Relaxed point defects in Ta3O7I (Cmcm)

Each is one defect in a periodic cell, named by the atoms that it adds and removes. Nearby atoms may have rearranged, and its site needn't be the most stable one. Unless it was free, the lattice is the bulk crystal's, which may come from another functional.

Zr in place of one Ta atom (I10O70Ta29Zr, charge +1), loosely relaxed in r2SCAN+rVV10:
110
Lattice="-3.8526 0 -7.5763 7.7052 0 -3.7881 -1.9263 -23.6327 -3.7881" pbc="T T T"
Zr 1.771 -22.454 -14.207
O 2.225 -20.372 -14.2
O -2.182 -22.671 -12.263
O 2.019 -17.801 -12.306
Ta 2.003 -15.638 -12.276
O 0.085 -15.523 -12.292
O 1.985 -22.9 -12.234
O 3.953 -18.526 -10.451
O -3.747 -18.447 -10.471
O 0.001 -22.381 -10.429
Ta 2.027 -22.277 -10.398
Ta -1.769 -22.196 -10.416
O 3.87 -22.223 -10.366
O -4.263 -21.247 -10.419
O 1.883 -20.38 -10.44
O -1.766 -20.319 -10.38
Ta 2.069 -18.463 -10.418
Ta -1.775 -18.398 -10.413
O 0.11 -18.381 -10.399
O 2.039 -16.354 -10.401
O -1.859 -16.32 -10.425
I -1.847 -13.382 -10.426
I 1.996 -13.384 -10.407
O 1.877 -8.121 -10.411
Ta -0.049 -8.011 -10.415
Ta 3.806 -8.009 -10.416
O -0.077 -5.838 -10.411
O 3.813 -5.832 -10.418
O 3.806 -0.971 -10.426
O -2.156 -22.715 -8.59
O 1.952 -22.793 -8.513
O 2.08 -17.861 -8.518
O -1.852 -17.81 -8.522
Ta 2.008 -15.665 -8.518
Ta -1.853 -15.629 -8.53
O 0.085 -15.558 -8.511
O -3.777 -15.517 -8.541
O 3.934 -15.5 -8.522
I -3.896 -10.277 -8.522
I -0.034 -10.273 -8.518
I 3.809 -10.283 -8.514
O -3.898 -7.323 -8.528
O -0.066 -7.319 -8.523
O 3.816 -7.324 -8.516
Ta -3.903 -5.24 -8.535
O -1.977 -5.159 -8.503
Ta -0.05 -5.229 -8.52
O 1.87 -5.234 -8.548
Ta 3.799 -5.243 -8.514
O -0.002 -3.288 -8.49
O -1.985 -1.381 -8.543
Ta -0.068 -1.414 -8.51
Ta 3.787 -1.442 -8.475
O 1.859 -1.229 -8.486
O 3.724 -3.322 -8.402
O -0.044 -22.392 -6.849
Ta -1.897 -22.241 -6.651
O -0.121 -0.753 -6.65
Ta 1.858 -22.228 -6.614
O -1.798 -20.346 -6.564
O 1.752 -20.333 -6.643
O 4.002 -18.732 -6.621
Ta 2.075 -18.46 -6.629
Ta -1.778 -18.42 -6.629
O 0.106 -18.336 -6.621
Ta 5.93 -18.344 -6.634
O 2.085 -16.364 -6.637
O -1.891 -16.317 -6.642
O 5.835 -16.326 -6.627
I -1.849 -13.366 -6.642
I 1.988 -13.402 -6.634
I 5.846 -13.381 -6.621
O -1.976 -8.135 -6.63
O 1.878 -8.127 -6.63
O 5.73 -8.136 -6.624
Ta -0.049 -8.014 -6.632
Ta 3.806 -8.011 -6.618
O -0.049 -5.845 -6.632
O 3.81 -5.838 -6.619
O 3.859 -0.892 -6.582
O 3.736 -22.056 -6.519
O -1.877 -22.887 -4.823
Ta 2.006 -15.651 -4.75
Ta -1.855 -15.619 -4.762
O 0.081 -15.552 -4.757
O -0.006 -3.297 -4.831
O -1.991 -1.408 -4.775
Ta -0.071 -1.425 -4.783
O 1.862 -1.257 -4.773
O -1.88 -17.78 -4.746
O 2.072 -17.828 -4.747
I -0.032 -10.278 -4.741
I 3.82 -10.268 -4.745
O -0.063 -7.32 -4.74
O 3.803 -7.318 -4.728
Ta -0.051 -5.232 -4.745
O 1.872 -5.206 -4.741
Ta 3.8 -5.222 -4.723
O 5.722 -5.191 -4.705
O -1.978 -5.148 -4.744
Ta 3.786 -1.403 -4.691
O 5.725 -1.319 -4.688
O 3.774 -3.289 -4.636
O -0.084 -0.87 -2.912
O 1.875 -8.137 -2.847
Ta -0.048 -8.016 -2.847
O -0.056 -5.846 -2.85
O 3.815 -0.791 -2.799
O -0.078 -3.322 -1.123
Ta -0.067 -1.441 -1.022

Zr in place of one Ta atom (I10O70Ta29Zr, charge -1), loosely relaxed in r2SCAN+rVV10:
110
Lattice="-3.8526 0 -7.5763 7.7052 0 -3.7881 -1.9263 -23.6327 -3.7881" pbc="T T T"
O -0.006 -22.319 -13.935
Ta 1.933 -22.229 -13.886
O 1.944 -20.396 -13.687
O 1.937 -17.756 -12.562
Ta 1.926 -15.689 -12.591
O 0.002 -15.505 -12.564
O -1.921 -22.775 -12.024
O 1.936 -22.826 -12.013
O -3.758 -18.727 -11.009
O 0.016 -18.63 -10.912
O 3.852 -18.577 -10.864
Ta -1.92 -18.485 -10.664
Ta 1.925 -18.454 -10.672
O -1.93 -16.398 -10.692
O 1.925 -16.364 -10.674
I -1.933 -13.396 -10.673
I 1.942 -13.393 -10.648
O 1.917 -8.086 -10.445
Ta -0.009 -7.942 -10.428
Ta 3.843 -7.943 -10.433
O -0.009 -5.783 -10.44
O 3.845 -5.785 -10.442
O -3.838 -22.329 -10.151
O 0.012 -22.329 -10.152
O 3.857 -22.316 -10.137
Ta -1.919 -22.212 -10.119
Ta 1.931 -22.207 -10.127
O 1.941 -20.33 -10.128
O 3.856 -0.871 -10.126
O -1.871 -20.337 -10.041
O -1.957 -17.8 -8.822
O 1.871 -17.785 -8.822
Ta -1.933 -15.672 -8.799
Ta 1.919 -15.675 -8.792
O -3.853 -15.502 -8.789
O -0.006 -15.514 -8.787
O 3.851 -15.531 -8.785
I -3.863 -10.222 -8.573
I -0.005 -10.229 -8.557
I 3.849 -10.227 -8.564
O -1.928 -5.163 -8.624
O 1.925 -5.157 -8.634
O -3.861 -7.262 -8.542
O -0.006 -7.26 -8.54
O 3.845 -7.268 -8.539
Ta -3.844 -5.15 -8.522
Ta 3.861 -5.162 -8.518
Ta 0.008 -5.146 -8.521
O -0.009 -3.262 -8.294
O -1.922 -22.781 -8.232
O 1.918 -22.769 -8.238
O 3.852 -3.283 -8.249
O 1.926 -1.352 -8.23
Ta 3.853 -1.366 -8.231
O -1.925 -1.332 -8.229
Ta 0 -1.341 -8.242
O 3.772 -18.708 -7.215
O -0.016 -18.611 -7.129
Ta -1.914 -18.459 -6.884
Ta 1.942 -18.477 -6.88
Zr 5.794 -18.525 -6.895
O -1.922 -16.36 -6.929
O 1.933 -16.392 -6.899
O 5.782 -16.358 -6.907
I -1.921 -13.389 -6.873
I 1.925 -13.402 -6.866
I 5.775 -13.379 -6.877
O -1.934 -8.084 -6.656
O 1.918 -8.087 -6.657
O 5.771 -8.087 -6.658
O -0.002 -5.782 -6.654
Ta -0.009 -7.939 -6.643
Ta 3.844 -7.945 -6.638
O 3.848 -5.794 -6.65
O -0.004 -22.326 -6.346
Ta -1.921 -22.208 -6.331
Ta 1.931 -22.205 -6.335
O -1.933 -20.323 -6.313
O 1.875 -20.33 -6.272
O 0.009 -0.829 -6.342
O 3.858 -0.842 -6.335
O -1.91 -17.757 -5.082
O 1.99 -17.799 -5.036
Ta -1.927 -15.678 -5.002
Ta 1.933 -15.693 -5.004
O 0.01 -15.53 -4.998
I -0.014 -10.224 -4.769
I 3.848 -10.229 -4.783
O -0.007 -7.261 -4.753
O -1.927 -5.162 -4.847
O 1.926 -5.159 -4.844
O 5.777 -5.162 -4.84
O 3.846 -7.264 -4.749
Ta 3.861 -5.151 -4.731
Ta 0.008 -5.149 -4.734
O 0.001 -3.266 -4.498
O 3.853 -3.266 -4.488
Ta 0 -1.346 -4.453
Ta 3.853 -1.348 -4.45
O -1.928 -22.777 -4.441
O -1.923 -1.355 -4.442
O 1.927 -1.344 -4.434
O 5.779 -1.334 -4.434
O 1.917 -8.086 -2.868
Ta -0.009 -7.94 -2.856
O -0.006 -5.784 -2.865
O -0.003 -0.825 -2.556
O 3.852 -0.82 -2.554
O -0.003 -3.263 -0.733
Ta -0.001 -1.344 -0.665

Zr in place of one Ta atom (I20O140Ta59Zr, atomic moments summing to 0.7 μB), relaxed in r2SCAN+rVV10:
220
Lattice="3.8526 0 -11.3644 -11.5578 0 -3.7881 -1.9263 23.6327 0" pbc="T T T"
O -5.776 1.337 -14.209
Ta -7.701 1.383 -14.208
O -7.703 3.286 -14.216
Ta -7.703 5.195 -14.208
O -5.777 5.193 -14.202
O -7.701 7.301 -14.208
I -7.699 10.265 -14.207
O -7.796 15.402 -14.213
O -9.631 22.8 -14.207
O -7.701 0.847 -12.314
O -3.85 0.84 -12.315
O 0.004 0.845 -12.314
O -7.702 5.812 -12.314
O -3.85 5.81 -12.315
O 0.002 5.813 -12.314
Ta -7.702 7.976 -12.313
Ta -3.85 7.973 -12.316
Ta 0.002 7.975 -12.315
O -5.775 8.104 -12.313
O -1.924 8.105 -12.315
I -1.904 13.336 -12.292
I -9.648 13.356 -12.3
O -9.654 16.341 -12.314
O -5.776 16.344 -12.27
O -1.903 16.338 -12.309
Ta -9.626 18.445 -12.308
O -7.707 18.447 -12.306
Ta -5.774 18.427 -12.322
O -3.845 18.444 -12.308
Ta -1.922 18.443 -12.31
O -9.634 20.358 -12.306
O -5.775 20.351 -12.283
O -1.925 20.356 -12.305
Ta -5.778 22.243 -12.311
Ta -9.631 22.258 -12.312
O -7.705 22.309 -12.315
O -3.851 22.311 -12.315
Ta -1.926 22.257 -12.313
I -5.768 13.277 -12.205
O -5.775 1.338 -10.42
O -1.922 1.338 -10.42
O 1.93 1.338 -10.42
Ta -7.701 1.382 -10.42
Ta -3.849 1.378 -10.424
Ta 0.004 1.382 -10.421
O -7.703 3.284 -10.428
O -3.848 3.282 -10.433
O 0.004 3.285 -10.431
O -9.63 5.194 -10.415
Ta -7.703 5.194 -10.42
O -5.777 5.193 -10.415
Ta -3.851 5.19 -10.422
O -1.924 5.194 -10.415
Ta 0.002 5.194 -10.421
O 1.929 5.196 -10.414
O -7.701 7.297 -10.42
O -3.848 7.295 -10.422
O 0.004 7.299 -10.421
I -7.706 10.254 -10.408
I -3.852 10.253 -10.408
I 0.002 10.26 -10.416
O -7.705 15.52 -10.417
O -3.85 15.495 -10.412
O -0.028 15.457 -10.416
Ta -9.629 15.66 -10.421
Ta -5.774 15.667 -10.416
Ta -1.922 15.665 -10.416
Ta 1.921 15.673 -10.419
O -9.632 17.826 -10.423
O -5.77 17.837 -10.402
O -1.921 17.823 -10.417
O 1.927 17.822 -10.422
O -9.63 22.802 -10.42
O -5.778 22.798 -10.42
O -1.925 22.799 -10.42
I -9.627 13.373 -8.569
O -7.702 0.847 -8.525
O -3.849 0.847 -8.527
O 0.004 0.847 -8.526
O -7.703 5.806 -8.526
O -3.849 5.807 -8.527
O 0.002 5.81 -8.526
Ta -7.703 7.974 -8.525
Ta -3.85 7.973 -8.528
Ta 0.003 7.975 -8.526
O -9.63 8.088 -8.525
O -5.775 8.088 -8.527
O -1.922 8.093 -8.527
O 1.93 8.099 -8.527
I -5.781 13.373 -8.487
I -1.935 13.366 -8.506
O -9.633 16.343 -8.533
O -5.776 16.343 -8.519
O -1.928 16.341 -8.524
Ta -9.627 18.449 -8.527
Ta -5.776 18.449 -8.524
Ta -1.923 18.446 -8.522
O -7.702 18.459 -8.536
O -3.847 18.456 -8.525
O 0.001 18.454 -8.534
O -9.633 20.363 -8.526
O -5.775 20.363 -8.506
O -1.925 20.36 -8.514
O -11.558 22.315 -8.526
Ta -9.631 22.26 -8.524
O -7.704 22.314 -8.525
Ta -5.778 22.26 -8.524
O -3.851 22.316 -8.526
Ta -1.926 22.259 -8.524
O 0.001 22.314 -8.526
O -9.633 17.837 -6.652
O -9.628 1.337 -6.631
O -5.775 1.337 -6.631
O -1.923 1.339 -6.633
O 1.93 1.338 -6.632
Ta -7.701 1.378 -6.629
Ta -3.849 1.381 -6.633
Ta 0.003 1.382 -6.632
O -7.702 3.282 -6.637
O -3.85 3.284 -6.639
O 0.003 3.285 -6.638
O -9.63 5.194 -6.624
Ta -7.703 5.191 -6.633
O -5.777 5.194 -6.624
Ta -3.851 5.193 -6.634
O -1.925 5.193 -6.626
Ta 0.002 5.194 -6.632
O -7.703 7.295 -6.63
O -3.85 7.297 -6.633
O 0.002 7.298 -6.633
I -7.702 10.253 -6.641
I -3.851 10.256 -6.633
I 0.001 10.256 -6.632
O -11.558 15.495 -6.643
O -7.704 15.518 -6.636
O -3.851 15.53 -6.631
O -0.001 15.53 -6.633
Ta -9.636 15.667 -6.637
Ta -5.782 15.66 -6.632
Ta -1.927 15.66 -6.632
O -5.777 17.826 -6.631
O -1.924 17.827 -6.633
O -9.631 22.798 -6.63
O -5.778 22.801 -6.63
O -1.925 22.801 -6.631
I -9.644 13.277 -4.847
I -5.764 13.355 -4.753
I -1.914 13.366 -4.761
O -9.633 16.344 -4.782
O -11.561 18.445 -4.767
O -7.699 18.446 -4.76
O 0 18.456 -4.754
O -7.702 0.842 -4.736
O -3.848 0.846 -4.738
O 0.002 0.846 -4.737
O -11.555 5.813 -4.737
O -7.705 5.808 -4.737
O -3.851 5.81 -4.737
O 0.001 5.809 -4.737
Ta -11.555 7.976 -4.738
Ta -7.703 7.973 -4.738
Ta -3.851 7.975 -4.74
Ta 0.002 7.976 -4.738
O -9.63 8.104 -4.739
O -5.778 8.097 -4.738
O -1.926 8.093 -4.738
O -5.757 16.341 -4.739
O -1.925 16.341 -4.74
Ta -9.628 18.427 -4.729
Ta -5.776 18.444 -4.742
Ta -1.922 18.446 -4.741
O -3.849 18.456 -4.749
O -9.633 20.351 -4.749
O -5.779 20.358 -4.721
O -1.925 20.36 -4.725
Ta -9.632 22.243 -4.737
O -11.558 22.311 -4.737
O -7.705 22.311 -4.738
Ta -5.78 22.258 -4.735
O -3.852 22.311 -4.739
Ta -1.926 22.259 -4.736
O -3.851 3.285 -2.85
O 0.004 3.285 -2.851
I -0.001 10.256 -2.856
O -5.775 1.335 -2.844
O -1.923 1.339 -2.842
Ta -7.702 1.374 -2.844
Ta -3.849 1.382 -2.844
Ta 0.004 1.382 -2.843
O -7.702 3.28 -2.85
Ta -7.703 5.188 -2.845
O -5.777 5.194 -2.836
Ta -3.851 5.194 -2.845
O -1.925 5.194 -2.834
Ta 0.002 5.194 -2.844
O -7.704 7.297 -2.844
O -3.85 7.299 -2.844
O 0.002 7.298 -2.843
I -7.707 10.262 -2.846
I -3.855 10.26 -2.848
O -7.614 15.404 -2.839
O -3.824 15.458 -2.849
Zr -9.632 15.585 -2.844
Ta -5.775 15.672 -2.845
Ta -1.931 15.665 -2.849
O -5.774 17.821 -2.844
O -1.93 17.822 -2.849
O -9.633 17.895 -2.845
O -9.631 22.789 -2.843
O -5.777 22.8 -2.843
O -1.927 22.799 -2.842
I -1.944 13.334 -0.975
O -1.948 16.337 -0.955
Ta -1.921 18.443 -0.953
O -3.85 18.455 -0.959
O 0.002 0.845 -0.949
O -1.924 8.107 -0.95
O -1.926 20.356 -0.936
O -3.852 22.311 -0.949
Ta -1.926 22.257 -0.947
